Relaxed structures from a DFT study of Cl on S's site beside a vacancy of S in the same plane in free-standing monolayer 2H-WS2

They can include metastable forms and reference structures, such as a clean host or a free molecule. Learned potentials proposed many of the starting structures, and made any amorphous part.

A slab (ClS70W36, charge +2, net moment 1 μB), relaxed in r2SCAN+rVV10:
107
Lattice="19.0199 0 0 -9.5099 16.4717 0 0 0 19" pbc="T T F"
S -1.597 4.569 7.844
S 15.881 1.846 7.949
S 14.271 4.598 7.939
S -3.187 7.302 7.938
S 0.012 7.292 7.941
S -0.024 1.829 8.001
S 3.162 1.845 7.987
S 6.335 1.838 7.999
S 9.509 1.837 7.996
S 12.683 1.835 7.979
S 1.58 4.581 7.951
S 4.749 4.583 8.002
S 7.922 4.583 8.007
S 11.095 4.585 7.995
S 3.173 7.318 7.998
S 6.339 7.324 8.013
S 9.507 7.325 8.011
S 12.673 7.325 7.993
S -4.762 10.061 7.995
S -1.587 10.062 7.977
S 1.589 10.057 7.996
S 4.758 10.066 8.013
S 7.924 10.068 8.02
S 11.089 10.068 8.013
S -6.35 12.811 8.01
S -3.178 12.813 7.996
S 0.003 12.812 7.996
S 3.179 12.813 8.009
S 6.345 12.813 8.017
S 9.507 12.812 8.019
S -7.947 15.555 8.004
S -4.768 15.562 8.001
S -1.588 15.561 7.996
S 1.591 15.56 7.997
S 4.776 15.567 8.003
S 7.937 15.552 8.006
W 1.574 2.769 9.528
W 11.106 2.754 9.549
W 14.292 2.77 9.512
W -1.608 2.853 9.47
W -0.076 5.44 9.462
W -3.111 5.454 9.458
W 12.698 5.492 9.545
W -1.587 8.194 9.504
W 1.573 8.212 9.545
W 14.272 8.218 9.543
W -3.169 10.971 9.548
W -0.005 10.97 9.547
W 3.15 0.014 9.558
W 6.335 0.006 9.557
W 9.511 0.006 9.555
W 12.692 0.013 9.552
W 15.877 0.033 9.555
W 7.924 2.749 9.561
W 4.745 2.753 9.561
W 3.147 5.49 9.555
W 6.334 5.492 9.571
W 9.513 5.493 9.567
W 4.747 8.233 9.571
W 7.923 8.234 9.578
W 11.1 8.234 9.569
W 3.166 10.975 9.567
W 6.34 10.983 9.579
W 9.509 10.982 9.581
W 12.681 10.975 9.568
W -7.928 13.731 9.579
W -4.762 13.729 9.562
W -1.587 13.724 9.554
W 1.589 13.73 9.559
W 4.761 13.738 9.571
W 7.925 13.73 9.582
W 9.501 16.466 9.562
S 6.335 1.834 11.12
S 9.52 1.836 11.114
S 3.147 1.851 11.111
S 12.711 1.855 11.096
S 15.891 1.934 11.077
S 1.486 4.583 11.072
S 4.732 4.579 11.124
S 7.926 4.575 11.127
S 11.119 4.576 11.114
S 14.356 4.582 11.066
S -3.124 7.238 11.06
S -0.055 7.23 11.062
S 3.148 7.313 11.12
S 6.332 7.318 11.135
S 9.516 7.317 11.132
S 12.699 7.311 11.115
S -4.739 10.044 11.113
S -1.587 10.023 11.09
S 1.566 10.043 11.111
S 4.746 10.063 11.133
S 7.923 10.065 11.141
S 11.102 10.061 11.134
S -6.335 12.809 11.13
S -3.169 12.803 11.113
S -0.003 12.803 11.111
S 3.168 12.815 11.125
S 6.335 12.818 11.139
S 9.511 12.813 11.144
S -7.93 15.572 11.131
S -4.766 15.567 11.118
S -1.586 15.558 11.114
S 1.593 15.568 11.114
S 4.772 15.591 11.118
S 7.92 15.573 11.133
Cl -0.048 1.917 11.156

A slab (ClS70W36, charge +1), relaxed in r2SCAN+rVV10:
107
Lattice="19.0199 0 0 -9.5099 16.4717 0 0 0 19" pbc="T T F"
S -1.598 4.571 7.845
S 15.879 1.847 7.95
S 14.268 4.6 7.939
S -3.188 7.304 7.937
S 0.012 7.294 7.941
S -0.024 1.829 8.002
S 3.164 1.845 7.988
S 6.337 1.839 8.001
S 9.508 1.837 7.997
S 12.68 1.835 7.979
S 1.581 4.583 7.952
S 4.751 4.585 8.003
S 7.922 4.585 8.008
S 11.094 4.587 7.994
S 3.175 7.321 7.998
S 6.34 7.325 8.015
S 9.506 7.326 8.013
S 12.671 7.327 7.992
S -4.763 10.063 7.993
S -1.586 10.066 7.975
S 1.59 10.059 7.994
S 4.758 10.067 8.014
S 7.924 10.068 8.021
S 11.089 10.068 8.014
S -6.349 12.811 8.012
S -3.176 12.813 7.996
S 0.003 12.813 7.995
S 3.178 12.813 8.008
S 6.344 12.812 8.018
S 9.507 12.81 8.022
S -7.945 15.553 8.006
S -4.766 15.562 8.004
S -1.588 15.561 7.998
S 1.591 15.56 7.997
S 4.774 15.565 8.003
S 7.936 15.551 8.007
W 1.575 2.769 9.528
W 14.291 2.77 9.512
W -1.608 2.855 9.47
W -0.076 5.441 9.461
W -3.112 5.455 9.457
W 12.698 5.496 9.546
W -1.587 8.198 9.504
W 1.573 8.214 9.546
W 14.272 8.218 9.544
W -3.17 10.971 9.549
W -0.003 10.97 9.548
W 3.151 0.015 9.561
W 6.335 0.006 9.561
W 9.513 0.005 9.558
W 12.691 0.014 9.553
W 15.875 0.032 9.556
W 4.747 2.754 9.564
W 7.925 2.751 9.564
W 11.104 2.755 9.551
W 3.148 5.494 9.556
W 6.334 5.493 9.574
W 9.515 5.493 9.57
W 4.749 8.234 9.573
W 7.924 8.237 9.582
W 11.098 8.235 9.572
W -6.338 10.975 9.571
W 3.165 10.977 9.569
W 6.338 10.982 9.583
W 9.51 10.981 9.585
W -7.928 13.73 9.582
W -4.759 13.727 9.565
W -1.586 13.726 9.557
W 1.587 13.729 9.561
W 4.76 13.737 9.573
W 7.924 13.73 9.584
W 9.501 16.465 9.563
S 6.336 1.835 11.124
S 9.52 1.836 11.119
S 3.148 1.853 11.112
S 12.71 1.856 11.098
S 15.89 1.933 11.077
S 1.487 4.585 11.073
S 4.732 4.581 11.128
S 7.926 4.576 11.133
S 11.12 4.578 11.119
S 14.354 4.583 11.067
S -3.125 7.24 11.061
S -0.055 7.233 11.063
S 3.148 7.316 11.124
S 6.333 7.32 11.141
S 9.516 7.318 11.139
S 12.699 7.312 11.12
S -4.739 10.043 11.118
S -1.586 10.024 11.092
S 1.567 10.044 11.116
S 4.744 10.064 11.139
S 7.923 10.065 11.148
S 11.103 10.061 11.14
S -6.334 12.808 11.135
S -3.167 12.802 11.118
S -0.003 12.802 11.116
S 3.167 12.815 11.13
S 6.334 12.817 11.144
S 9.51 12.813 11.148
S -7.93 15.572 11.134
S -4.765 15.566 11.122
S -1.585 15.558 11.119
S 1.594 15.567 11.118
S 4.771 15.59 11.121
S 7.919 15.573 11.135
Cl -0.049 1.917 11.155

A slab (ClS70W36, net moment 1 μB), relaxed in r2SCAN+rVV10:
107
Lattice="19.0199 0 0 -9.5099 16.4717 0 0 0 19" pbc="T T F"
S -1.582 4.567 7.841
S 15.853 1.827 7.939
S 1.62 4.576 7.923
S 0.014 7.329 7.916
S -0.031 1.847 8.015
S 3.163 1.844 7.991
S 6.336 1.834 8.007
S 9.501 1.833 8.002
S 12.663 1.826 7.976
S 4.766 4.582 7.999
S 7.929 4.582 8.016
S 11.098 4.585 8.003
S 14.271 4.594 7.952
S -3.181 7.288 7.956
S 3.187 7.328 7.986
S 6.351 7.326 8.018
S 9.515 7.325 8.025
S 12.679 7.322 8.009
S -4.76 10.056 8.009
S -1.591 10.067 7.98
S 1.592 10.072 7.988
S 4.765 10.073 8.015
S 7.933 10.069 8.032
S 11.096 10.066 8.031
S -6.349 12.809 8.029
S -3.181 12.811 8.009
S -0.003 12.813 7.999
S 3.176 12.815 8.01
S 6.348 12.814 8.025
S 9.511 12.811 8.036
S -7.948 15.558 8.016
S -4.77 15.56 8.016
S -1.594 15.558 8.006
S 1.581 15.555 8
S 4.767 15.558 8.005
S 7.937 15.554 8.015
W -0.023 5.468 9.411
W 14.272 2.75 9.512
W 1.578 2.8 9.512
W 17.329 2.848 9.472
W -3.096 5.41 9.477
W 3.16 5.497 9.54
W -1.58 8.198 9.504
W 1.578 8.223 9.528
W -0.002 10.971 9.549
W 3.147 0.017 9.57
W 6.332 0.005 9.571
W 9.507 0.001 9.563
W 12.682 0.007 9.554
W 15.864 0.027 9.558
W 19.007 0.003 9.565
W 7.922 2.748 9.571
W 11.097 2.748 9.556
W 4.747 2.753 9.564
W 6.339 5.493 9.576
W 9.519 5.489 9.579
W 12.703 5.488 9.557
W -4.739 8.21 9.557
W 4.756 8.237 9.569
W 7.929 8.236 9.59
W 11.105 8.231 9.587
W -6.333 10.973 9.588
W -3.168 10.969 9.561
W 3.167 10.979 9.568
W 6.342 10.984 9.588
W 9.514 10.981 9.599
W -7.928 13.735 9.596
W -4.76 13.728 9.579
W -1.589 13.724 9.566
W 1.583 13.726 9.564
W 4.758 13.735 9.576
W 7.924 13.733 9.593
S -0.036 7.23 11.047
S 6.33 1.836 11.131
S 9.515 1.832 11.125
S 12.696 1.844 11.101
S 3.133 1.866 11.107
S 15.853 1.919 11.099
S 1.496 4.607 11.066
S 4.731 4.583 11.124
S 7.926 4.574 11.138
S 11.122 4.57 11.127
S 14.355 4.558 11.082
S -3.109 7.218 11.067
S 3.149 7.318 11.109
S 6.333 7.32 11.142
S 9.519 7.314 11.149
S 12.708 7.303 11.133
S -4.732 10.037 11.132
S -1.58 10.019 11.095
S 1.57 10.04 11.112
S 4.745 10.064 11.138
S -6.334 12.81 11.149
S -3.167 12.8 11.13
S -0.003 12.798 11.12
S 3.164 12.813 11.131
S 6.333 12.819 11.149
S -7.937 15.584 11.144
S -4.769 15.57 11.132
S -1.588 15.556 11.128
S 1.588 15.562 11.122
S 4.763 15.584 11.123
S 7.917 15.581 11.138
Cl -0.087 1.937 11.152
S 7.924 10.065 11.156
S 11.107 10.059 11.155
S 9.509 12.817 11.159

A slab (ClS70W36, charge +1), relaxed in HSE06:
107
Lattice="18.9535 0 0 -9.4768 16.4142 0 0 0 19" pbc="T T F"
S -1.591 4.556 7.855
S 14.22 4.585 7.944
S -3.177 7.277 7.943
S 0.014 7.268 7.947
S -0.025 1.822 8.003
S 3.153 1.839 7.993
S 6.314 1.832 8.004
S 9.475 1.831 7.999
S 12.635 1.828 7.981
S 15.825 1.839 7.953
S 1.576 4.568 7.957
S 4.734 4.569 8.008
S 7.895 4.569 8.012
S 11.056 4.571 7.998
S 3.164 7.295 8.003
S 6.318 7.299 8.019
S 9.473 7.3 8.016
S 12.627 7.301 7.997
S -4.746 10.026 7.997
S -1.581 10.03 7.979
S 1.584 10.023 7.999
S 4.741 10.031 8.018
S 7.896 10.033 8.024
S 11.05 10.032 8.017
S -6.327 12.765 8.015
S -3.165 12.768 7.999
S 0.003 12.767 7.998
S 3.167 12.767 8.011
S 6.322 12.767 8.021
S 9.474 12.766 8.024
S -7.919 15.5 8.009
S -4.75 15.507 8.006
S -1.582 15.506 8
S 1.584 15.505 7.999
S 4.757 15.51 8.005
S 7.91 15.497 8.01
W 11.065 2.745 9.549
W -1.602 2.841 9.471
W 1.567 2.759 9.528
W 14.242 2.759 9.511
W -3.102 5.437 9.459
W -0.072 5.423 9.463
W 12.654 5.476 9.545
W -1.581 8.169 9.504
W 1.567 8.185 9.547
W 14.222 8.189 9.544
W -3.159 10.932 9.548
W -0.002 10.931 9.548
W 3.14 0.014 9.56
W 6.313 0.005 9.559
W 9.48 0.005 9.556
W 12.647 0.013 9.55
W 15.819 0.031 9.553
W 4.73 2.744 9.563
W 7.897 2.741 9.563
W 3.137 5.475 9.557
W 6.311 5.474 9.574
W 9.482 5.473 9.569
W 4.733 8.205 9.573
W 7.896 8.208 9.58
W 11.059 8.205 9.571
W -6.316 10.937 9.569
W 3.155 10.939 9.568
W 6.316 10.944 9.581
W 9.476 10.943 9.583
W -7.9 13.682 9.58
W -4.743 13.679 9.564
W -1.581 13.677 9.555
W 1.582 13.681 9.559
W 4.744 13.689 9.571
W 7.896 13.683 9.581
W 9.467 16.41 9.563
S 3.137 1.845 11.107
S 6.314 1.828 11.118
S 9.487 1.829 11.113
S 12.666 1.848 11.091
Cl -0.048 1.91 11.145
S 15.831 1.922 11.072
S 1.484 4.569 11.071
S 4.715 4.564 11.124
S 7.899 4.56 11.127
S 11.081 4.561 11.114
S 14.302 4.565 11.064
S -3.115 7.216 11.059
S -0.054 7.21 11.061
S 3.137 7.29 11.12
S 6.311 7.294 11.135
S 9.483 7.292 11.133
S 12.654 7.286 11.115
S -4.723 10.008 11.112
S -1.581 9.989 11.087
S 1.562 10.009 11.111
S 4.728 10.029 11.133
S 7.895 10.031 11.141
S 11.064 10.026 11.134
S -6.312 12.763 11.128
S -3.156 12.756 11.111
S -0.003 12.757 11.11
S 3.156 12.771 11.123
S 6.312 12.773 11.137
S 9.476 12.769 11.141
S -7.902 15.516 11.128
S -4.748 15.512 11.116
S -1.579 15.503 11.113
S 1.588 15.512 11.111
S 4.753 15.534 11.114
S 7.89 15.518 11.128

A slab (ClS70W36, net moment 1 μB), relaxed in HSE06:
107
Lattice="18.9535 0 0 -9.4768 16.4142 0 0 0 19" pbc="T T F"
S 15.793 1.817 7.939
S -1.577 4.549 7.851
S 1.612 4.559 7.931
S 0.015 7.307 7.92
S -0.029 1.838 8.012
S 3.15 1.839 7.995
S 6.313 1.829 8.009
S 9.467 1.828 8.005
S 12.617 1.821 7.978
S 4.748 4.567 8.002
S 7.901 4.567 8.017
S 11.06 4.57 8.006
S 14.224 4.58 7.958
S -3.17 7.262 7.961
S 3.174 7.304 7.989
S 6.328 7.301 8.019
S 9.482 7.3 8.026
S 12.635 7.298 8.012
S -4.744 10.021 8.011
S -1.586 10.034 7.982
S 1.585 10.038 7.991
S 4.747 10.038 8.016
S 7.904 10.034 8.032
S 11.056 10.031 8.031
S -6.327 12.765 8.028
S -3.17 12.768 8.01
S -0.004 12.77 8.001
S 3.163 12.771 8.011
S 6.324 12.769 8.025
S 9.476 12.767 8.035
S -7.921 15.504 8.018
S -4.755 15.507 8.017
S -1.59 15.505 8.008
S 1.574 15.502 8.001
S 4.747 15.503 8.006
S 7.907 15.498 8.016
W -0.026 5.459 9.414
W 14.222 2.74 9.51
W 1.57 2.787 9.515
W 17.27 2.823 9.465
W -3.082 5.398 9.479
W 3.148 5.48 9.539
W -1.575 8.174 9.504
W 1.572 8.197 9.529
W -0.003 10.935 9.547
W 3.135 0.017 9.568
W 6.309 0.007 9.568
W 9.473 0.003 9.561
W 12.636 0.007 9.552
W 15.805 0.025 9.555
W 18.938 0.003 9.562
W 4.73 2.745 9.562
W 7.893 2.74 9.569
W 11.058 2.74 9.554
W 6.316 5.475 9.573
W 9.486 5.472 9.577
W 12.659 5.47 9.557
W -4.723 8.182 9.556
W 4.738 8.21 9.567
W 7.901 8.208 9.586
W 11.065 8.203 9.584
W -6.312 10.936 9.583
W -3.158 10.933 9.558
W 3.155 10.943 9.565
W 6.319 10.946 9.584
W 9.48 10.943 9.593
W -7.901 13.686 9.59
W -4.745 13.681 9.576
W -1.585 13.678 9.563
W 1.576 13.68 9.562
W 4.739 13.686 9.573
W 7.895 13.685 9.588
S -0.037 7.214 11.046
S 6.308 1.831 11.124
S 9.481 1.827 11.118
S 12.651 1.839 11.094
Cl -0.085 1.927 11.135
S 3.124 1.859 11.102
S 15.794 1.908 11.093
S 14.306 4.542 11.076
S 1.491 4.596 11.06
S 4.715 4.569 11.118
S 7.898 4.56 11.131
S 11.083 4.555 11.121
S -3.098 7.199 11.065
S 3.138 7.295 11.104
S 6.31 7.296 11.134
S 9.485 7.29 11.141
S 12.663 7.28 11.127
S -4.717 10.004 11.124
S -1.575 9.988 11.089
S 1.564 10.009 11.105
S 4.728 10.03 11.13
S 7.896 10.031 11.146
S 11.067 10.025 11.146
S -6.314 12.765 11.14
S -3.157 12.757 11.122
S -0.004 12.756 11.113
S 3.152 12.769 11.124
S 6.309 12.774 11.14
S 9.475 12.772 11.149
S -7.91 15.527 11.135
S -4.753 15.516 11.125
S -1.584 15.504 11.12
S 1.581 15.508 11.115
S 4.743 15.529 11.116
S 7.886 15.524 11.13

A slab (ClS70W36, charge -1), relaxed in r2SCAN+rVV10:
107
Lattice="19.0199 0 0 -9.5099 16.4717 0 0 0 19" pbc="T T F"
S -1.588 4.58 7.818
S 1.671 4.587 7.857
S 14.243 4.584 7.931
S -3.186 7.289 7.939
S 0.015 7.315 7.897
S 3.176 1.837 7.955
S 6.343 1.827 7.984
S 9.5 1.826 7.987
S 12.654 1.817 7.962
S 15.859 1.841 7.953
S -0.066 1.888 8.04
S 4.786 4.582 7.97
S 7.935 4.581 7.996
S 11.091 4.582 7.987
S 3.198 7.338 7.957
S 6.358 7.332 7.998
S 9.515 7.329 8.01
S 12.675 7.326 7.995
S -4.761 10.06 7.996
S -1.591 10.053 7.968
S 1.592 10.072 7.969
S 4.768 10.082 8.001
S 7.934 10.079 8.021
S 11.095 10.074 8.021
S -6.352 12.816 8.02
S -3.18 12.806 7.998
S -0.004 12.807 7.989
S 3.177 12.817 8.002
S 6.349 12.827 8.021
S 9.508 12.825 8.031
S 1.58 15.549 7.991
S -7.958 15.573 8.011
S -4.769 15.556 8.002
S -1.593 15.55 7.993
S 4.77 15.567 8.006
S 7.934 15.575 8.022
W 0.044 5.392 9.348
W 12.674 0.006 9.549
W 4.755 2.749 9.534
W 11.089 2.745 9.542
W 14.249 2.743 9.506
W 1.609 2.838 9.455
W 17.272 2.922 9.517
W 15.882 5.375 9.451
W 3.179 5.498 9.505
W 12.691 5.486 9.541
W -1.583 8.18 9.486
W 1.583 8.218 9.498
W 4.761 8.241 9.548
W 14.277 8.211 9.538
W -3.166 10.963 9.549
W -0.002 10.962 9.535
W -0.013 0.022 9.567
W 3.149 0.019 9.554
W 6.334 0.003 9.554
W 15.859 0.04 9.565
W 7.921 2.745 9.552
W 6.347 5.495 9.553
W 9.518 5.49 9.563
W 7.93 8.241 9.574
W 11.103 8.234 9.573
W -6.332 10.977 9.577
W 3.164 10.978 9.555
W 6.342 10.992 9.578
W 9.514 10.989 9.589
W -7.929 13.746 9.588
W -4.757 13.727 9.568
W -1.59 13.718 9.554
W 1.58 13.722 9.555
W 4.755 13.739 9.573
W 7.923 13.746 9.59
W -0.006 16.468 9.551
S -3.118 7.195 11.042
S -0.023 7.171 10.99
S 6.328 1.836 11.111
S 9.508 1.829 11.11
S 12.678 1.841 11.095
S 3.128 1.879 11.075
S 15.824 1.934 11.124
S 14.331 4.549 11.08
S 1.53 4.597 11.058
S 4.739 4.581 11.095
S 7.926 4.573 11.119
S 11.114 4.569 11.113
S 3.152 7.316 11.079
S 6.334 7.32 11.122
S 9.517 7.316 11.133
S 12.706 7.305 11.116
S -4.731 10.034 11.12
S -1.576 9.999 11.078
S 1.567 10.025 11.094
S 4.745 10.064 11.122
S 7.924 10.069 11.143
S 11.107 10.062 11.142
S -6.334 12.814 11.138
S -3.166 12.794 11.119
S -0.006 12.788 11.109
S 3.161 12.808 11.122
S 6.332 12.824 11.143
S -7.934 15.596 11.136
S -4.767 15.574 11.117
S -1.59 15.553 11.114
S 1.581 15.556 11.113
S 4.755 15.587 11.122
S 7.919 15.594 11.139
Cl -0.109 1.948 11.182
S 9.511 12.825 11.151

A slab (ClS70W36, charge -1, net moment 2 μB), relaxed in r2SCAN+rVV10:
107
Lattice="19.0199 0 0 -9.5099 16.4717 0 0 0 19" pbc="T T F"
S -1.6 4.557 7.832
S 15.858 1.836 7.923
S 1.615 4.581 7.896
S 14.248 4.581 7.912
S -3.186 7.333 7.901
S 0.002 7.309 7.909
S -0.003 1.82 7.962
S 3.172 1.84 7.957
S 6.344 1.833 7.979
S 9.507 1.833 7.98
S 12.676 1.832 7.96
S 4.76 4.581 7.976
S 7.925 4.581 7.991
S 11.091 4.581 7.974
S 3.175 7.322 7.971
S 6.341 7.323 7.994
S 9.506 7.324 7.995
S 12.671 7.327 7.971
S -4.762 10.07 7.973
S -1.587 10.072 7.954
S 1.586 10.064 7.97
S 4.756 10.068 7.995
S 7.924 10.068 8.004
S 11.09 10.07 7.996
S -6.346 12.813 7.995
S -3.175 12.817 7.979
S 0.001 12.816 7.978
S 3.174 12.813 7.991
S 6.343 12.813 8
S 9.508 12.811 8.003
S -7.941 15.552 7.985
S -4.762 15.56 7.984
S -1.587 15.56 7.982
S 1.587 15.558 7.981
S 4.766 15.562 7.982
S 7.935 15.553 7.987
W -1.599 2.812 9.442
W -0.026 5.416 9.408
W -3.134 5.483 9.413
W 3.153 0.01 9.537
W 6.337 0.006 9.543
W 9.511 0.004 9.542
W 12.686 0.011 9.535
W 15.868 0.027 9.529
W 4.754 2.749 9.533
W 7.925 2.747 9.547
W 11.1 2.749 9.533
W 1.575 2.799 9.467
W 14.283 2.768 9.491
W 3.152 5.487 9.522
W 12.697 5.491 9.518
W -4.743 8.224 9.515
W -1.596 8.206 9.478
W 1.567 8.215 9.512
W 4.748 8.232 9.549
W -3.168 10.976 9.53
W -0.004 10.974 9.528
W 3.161 10.976 9.549
W -4.756 13.73 9.548
W -1.587 13.727 9.541
W 1.584 13.729 9.545
W 9.508 16.468 9.537
W 6.335 5.491 9.552
W 9.516 5.49 9.551
W 7.923 8.235 9.562
W 11.099 8.235 9.55
W -6.336 10.978 9.552
W 6.337 10.983 9.563
W 9.51 10.981 9.566
W -7.926 13.731 9.563
W 4.757 13.736 9.554
W 7.925 13.732 9.563
S 14.359 4.59 11.043
S -3.126 7.242 11.043
S -0.054 7.209 11.02
S 6.333 1.834 11.105
S 9.519 1.835 11.103
S 3.131 1.864 11.067
S 12.709 1.854 11.077
S 15.891 1.926 11.057
S 1.494 4.581 11.065
S 4.73 4.575 11.1
S 7.926 4.575 11.112
S 11.124 4.576 11.098
S 3.139 7.31 11.09
S 6.329 7.317 11.118
S 9.518 7.317 11.117
S 12.705 7.31 11.09
S -4.737 10.043 11.096
S -1.585 10.024 11.068
S 1.562 10.036 11.093
S 4.741 10.061 11.115
S 7.922 10.065 11.126
S 11.104 10.061 11.119
S -6.332 12.81 11.115
S -3.167 12.803 11.102
S -0.004 12.801 11.099
S 3.165 12.813 11.11
S 6.334 12.819 11.122
S 9.51 12.815 11.127
S -7.929 15.574 11.113
S -4.765 15.57 11.102
S -1.586 15.558 11.103
S 1.592 15.566 11.102
S 4.769 15.589 11.1
S 7.919 15.578 11.108
Cl -0.062 1.895 11.168

A slab (ClS70W36, charge -1, net moment 2 μB), relaxed in HSE06:
107
Lattice="18.9535 0 0 -9.4768 16.4142 0 0 0 19" pbc="T T F"
S -1.593 4.542 7.849
S 15.793 1.823 7.933
S 1.615 4.559 7.917
S 14.195 4.562 7.926
S -3.174 7.311 7.918
S 0.004 7.288 7.924
S 0.003 1.816 7.973
S 3.163 1.833 7.977
S 6.321 1.827 7.997
S 9.472 1.826 7.996
S 12.628 1.823 7.975
S 4.746 4.564 7.994
S 7.898 4.564 8.007
S 11.051 4.565 7.99
S 3.166 7.297 7.988
S 6.32 7.298 8.01
S 9.474 7.299 8.011
S 12.627 7.302 7.987
S -4.745 10.036 7.989
S -1.581 10.038 7.971
S 1.582 10.029 7.986
S 4.741 10.033 8.01
S 7.898 10.033 8.019
S 11.052 10.035 8.012
S -6.324 12.769 8.011
S -3.164 12.772 7.996
S 0.001 12.771 7.994
S 3.163 12.767 8.006
S 6.321 12.768 8.015
S 9.476 12.767 8.019
S -7.913 15.499 8.001
S -4.745 15.506 8.002
S -1.582 15.505 7.999
S 1.579 15.503 7.996
S 4.747 15.505 7.997
S 7.909 15.499 8.002
W -1.601 2.792 9.444
W -0.019 5.405 9.416
W -3.128 5.464 9.423
W -0.002 0.001 9.547
W 12.64 0.009 9.546
W 15.81 0.024 9.538
W 4.738 2.739 9.548
W 11.06 2.739 9.544
W 1.577 2.782 9.489
W 14.229 2.755 9.501
W 3.145 5.469 9.534
W 12.651 5.471 9.529
W -4.727 8.196 9.527
W -1.588 8.179 9.491
W 1.564 8.188 9.523
W -3.158 10.938 9.542
W -0.003 10.935 9.54
W 3.144 0.011 9.551
W 6.315 0.005 9.556
W 9.477 0.003 9.554
W 7.897 2.737 9.559
W 6.315 5.472 9.564
W 9.482 5.471 9.562
W 4.733 8.205 9.561
W 7.897 8.207 9.573
W 11.06 8.207 9.561
W -6.314 10.94 9.564
W 3.151 10.938 9.56
W 6.316 10.945 9.573
W 9.478 10.944 9.576
W -7.898 13.684 9.574
W -4.74 13.682 9.56
W -1.581 13.678 9.553
W 1.579 13.68 9.556
W 4.74 13.687 9.564
W 7.898 13.685 9.573
S 14.305 4.572 11.049
S -0.05 7.188 11.028
S 6.313 1.828 11.113
S 9.485 1.828 11.11
S 12.662 1.846 11.083
S 3.128 1.854 11.081
S 15.831 1.914 11.062
S 1.494 4.569 11.069
S 4.716 4.56 11.109
S 7.899 4.559 11.119
S 11.084 4.56 11.104
S -3.116 7.217 11.05
S 3.131 7.286 11.097
S 6.309 7.293 11.124
S 9.485 7.291 11.123
S 12.66 7.284 11.097
S -4.721 10.008 11.103
S -1.579 9.989 11.076
S 1.558 10.002 11.099
S 4.726 10.027 11.122
S 7.895 10.03 11.132
S 11.066 10.026 11.126
S -6.311 12.765 11.123
S -3.156 12.758 11.109
S -0.003 12.756 11.106
S 3.154 12.767 11.116
S 6.312 12.774 11.128
S 9.477 12.771 11.133
S -7.903 15.521 11.119
S -4.748 15.514 11.111
S -1.58 15.503 11.111
S 1.586 15.51 11.109
S 4.751 15.532 11.106
S 7.891 15.525 11.113
Cl -0.057 1.902 11.151

A slab (ClS70W36, charge -1), relaxed in HSE06:
107
Lattice="18.9535 0 0 -9.4768 16.4142 0 0 0 19" pbc="T T F"
S -1.583 4.564 7.833
S 1.674 4.567 7.873
S 14.192 4.569 7.943
S 0.017 7.286 7.91
S 3.169 1.83 7.968
S 6.323 1.82 7.996
S 9.467 1.819 7.997
S 12.607 1.809 7.972
S 15.802 1.833 7.962
S 4.773 4.565 7.984
S 7.909 4.565 8.008
S 11.053 4.566 7.999
S -3.175 7.262 7.952
S 3.19 7.311 7.971
S 6.338 7.306 8.01
S 9.483 7.304 8.022
S 12.631 7.3 8.007
S -4.744 10.024 8.008
S -1.584 10.015 7.98
S 1.589 10.035 7.98
S 4.754 10.047 8.013
S 7.907 10.045 8.033
S 11.056 10.039 8.032
S -6.33 12.771 8.031
S -3.168 12.759 8.009
S -0.003 12.76 8
S 3.168 12.772 8.013
S 6.329 12.783 8.032
S 9.475 12.781 8.043
S -7.93 15.52 8.024
S -4.752 15.501 8.013
S -1.587 15.494 8.003
S 1.575 15.493 8.001
S 4.755 15.512 8.018
S 7.908 15.522 8.035
S -0.066 1.888 8.052
W 0.05 5.369 9.355
W 4.741 2.739 9.543
W 11.051 2.734 9.548
W 14.197 2.731 9.511
W 1.612 2.824 9.47
W 17.2 2.909 9.523
W 15.823 5.357 9.459
W 3.172 5.479 9.515
W -1.577 8.149 9.493
W 1.58 8.189 9.506
W 14.227 8.182 9.546
W 0 10.921 9.541
W -0.014 0.026 9.576
W 3.14 0.019 9.562
W 6.314 0.002 9.56
W 12.63 0.004 9.555
W 15.804 0.039 9.574
W 7.896 2.735 9.559
W 6.328 5.476 9.561
W 9.485 5.471 9.57
W 12.647 5.467 9.55
W 4.747 8.213 9.556
W 7.905 8.213 9.581
W 11.065 8.206 9.58
W -6.31 10.939 9.583
W -3.154 10.923 9.555
W 3.155 10.939 9.561
W 6.322 10.954 9.585
W 9.482 10.952 9.595
W -7.9 13.699 9.595
W -4.74 13.678 9.574
W -1.583 13.669 9.56
W 1.576 13.672 9.561
W 4.74 13.69 9.58
W 7.897 13.699 9.598
W -0.005 16.409 9.557
S -0.019 7.144 10.991
S -3.108 7.171 11.046
S 6.309 1.828 11.113
S 9.476 1.821 11.112
S 12.633 1.833 11.096
S 3.126 1.87 11.083
S 15.761 1.925 11.131
S 14.279 4.529 11.083
S 1.531 4.583 11.064
S 4.727 4.564 11.1
S 7.901 4.556 11.122
S 11.076 4.552 11.115
S 3.144 7.291 11.084
S 6.314 7.295 11.125
S 9.485 7.29 11.136
S 12.662 7.28 11.119
S -4.714 9.999 11.121
S -1.57 9.962 11.08
S 1.564 9.989 11.096
S 4.73 10.029 11.125
S 7.898 10.035 11.145
S 11.069 10.028 11.144
S -3.154 12.748 11.12
S -0.005 12.742 11.11
S -6.31 12.77 11.139
S 3.15 12.762 11.124
S 6.311 12.779 11.146
S -7.904 15.542 11.138
S -4.748 15.517 11.118
S -1.583 15.497 11.115
S 1.576 15.5 11.114
S 4.738 15.532 11.124
S 7.892 15.54 11.143
Cl -0.102 1.952 11.167
S 9.479 12.781 11.153
